Relaxed structures from a DFT study of a free-standing (100) film of 6 cation layers cut from θ (C2/m) Al2O3; indexed on a 11.8 × 2.9 × 5.6 Å cell, in-plane lattice relaxed, with areas as cut, bare

They can include metastable forms, forms that only their symmetry keeps from distorting, and reference structures, such as a clean host or a free molecule. Many lattices were held, and may come from another functional. Learned potentials proposed many of the starting structures, and made any amorphous part.

A film (12 Al and 18 O atoms), relaxed in r2SCAN+rVV10 with the lattice free:
30
Lattice="2.8699 0 0 0 5.5716 0 0 0 29.5" pbc="T T F"
O 1.431 1.44 7.024
O 1.431 3.879 7.049
Al 2.866 2.656 7.283
Al 1.431 5.452 7.88
O 2.866 5.469 8.907
O 2.866 2.63 9.102
Al 1.431 2.666 10.086
Al 2.866 5.381 10.794
O 1.431 4.212 10.879
O 1.431 1.139 10.991
O 2.866 5.548 12.757
Al 1.431 1.306 12.935
O 2.866 2.494 12.876
Al 2.866 4.034 13.704
O 1.431 4.079 14.702
O 1.431 1.199 14.798
Al 2.865 1.244 15.796
O 2.865 2.784 16.624
Al 1.43 3.971 16.566
O 2.865 5.301 16.743
O 1.43 4.139 18.509
O 1.43 1.066 18.621
Al 2.865 5.468 18.706
Al 1.43 2.611 19.414
O 2.865 2.647 20.398
O 2.865 5.38 20.593
Al 1.43 5.397 21.62
Al 2.865 2.621 22.217
O 1.43 1.398 22.451
O 1.43 3.837 22.476
